Relaxed structures: I4/mcm Pt3Ge(112) on I41/amd Mg2NF(101)

2 cells of Pt3Ge(112) on 4 of Mg2NF(101), with [11-1] along [11-1]; the film is strained by +3.9% and −0.7% in the plane and −1.5% along its normal. The learned potential PET-MAD placed the film on the substrate, for up to three pairs of terminations. DFT then relaxed up to 6 Å on each side of the interface, with the rest of the substrate held and the rest of the film rigid, and the same atoms of each slab alone.

The strained slab of I4/mcm Pt3Ge(112) alone (20 Ge and 60 Pt atoms), relaxed in r2SCAN+rVV10:
80
Lattice="-2.0781 5.4084 0 -14.5465 -5.4084 0 0 0 26.88" pbc="T T F"
Pt -8.732 -0.465 6.883
Pt -1.431 2.091 6.917
Pt -10.243 1.996 6.98
Pt -2.9 4.632 6.964
Ge -14.997 -1.125 7.596
Ge -7.732 1.672 7.614
Pt -6.356 -1.424 7.737
Pt -13.562 -4.196 7.759
Ge -3.842 2.56 7.813
Ge -11.301 0.012 7.861
Pt -10.269 -2.211 8.245
Pt -3.001 0.269 8.188
Pt -5.623 1.041 8.759
Pt -12.944 -1.705 8.855
Pt -13.422 0.992 9.309
Pt -6.261 3.655 9.36
Pt -15.585 -2.67 9.517
Pt -8.293 0.045 9.492
Pt -7.818 -2.841 9.561
Pt -0.569 -0.145 9.553
Pt -10.991 0.156 10.319
Pt -3.748 2.85 10.276
Ge -13.504 -3.701 10.453
Ge -6.246 -0.95 10.476
Ge -2.847 0.513 10.648
Ge -10.124 -2.204 10.693
Pt -14.871 -0.676 11.153
Pt -7.609 2.007 11.171
Pt -12.393 -1.679 11.936
Pt -5.117 1.025 11.935
Pt -8.926 -0.299 12.138
Pt -13.03 1.225 12.066
Pt -1.661 2.421 12.142
Pt -5.752 3.936 12.063
Pt -10.34 2.307 12.158
Pt -3.078 5.019 12.155
Pt -13.685 -3.916 12.956
Pt -6.412 -1.212 12.956
Ge -11.112 0.218 13.273
Ge -3.839 2.922 13.273
Ge -14.878 -0.862 13.573
Ge -7.604 1.842 13.573
Pt -10.217 -2.139 13.886
Pt -2.944 0.565 13.886
Pt -12.919 -1.859 14.782
Pt -8.367 -0.197 14.806
Pt -5.646 0.845 14.782
Pt -13.596 0.967 14.805
Pt -9.77 2.386 14.787
Pt -1.094 2.508 14.806
Pt -6.322 3.672 14.805
Pt -2.496 5.091 14.787
Pt -11.136 0.058 15.681
Pt -3.863 2.762 15.681
Ge -13.676 -3.906 15.986
Ge -6.402 -1.201 15.986
Ge -10.408 -2.459 16.376
Ge -3.135 0.245 16.376
Pt -14.913 -0.818 16.637
Pt -7.64 1.886 16.637
Pt -8.988 -0.483 17.345
Pt -1.715 2.221 17.345
Pt -10.441 2.033 17.386
Pt -3.167 4.737 17.386
Pt -12.426 -1.724 17.553
Pt -5.153 0.98 17.553
Pt -13.023 0.91 18.168
Pt -5.75 3.615 18.168
Pt -13.748 -3.918 18.377
Pt -6.474 -1.214 18.377
Ge -14.739 -0.659 19.119
Ge -7.465 2.045 19.119
Pt -10.244 -2.031 19.182
Pt -2.971 0.674 19.182
Ge -10.883 0.303 19.26
Ge -3.61 3.007 19.26
Pt -8.398 -0.042 19.898
Pt -1.125 2.663 19.898
Pt -9.871 2.439 19.99
Pt -2.598 5.143 19.99
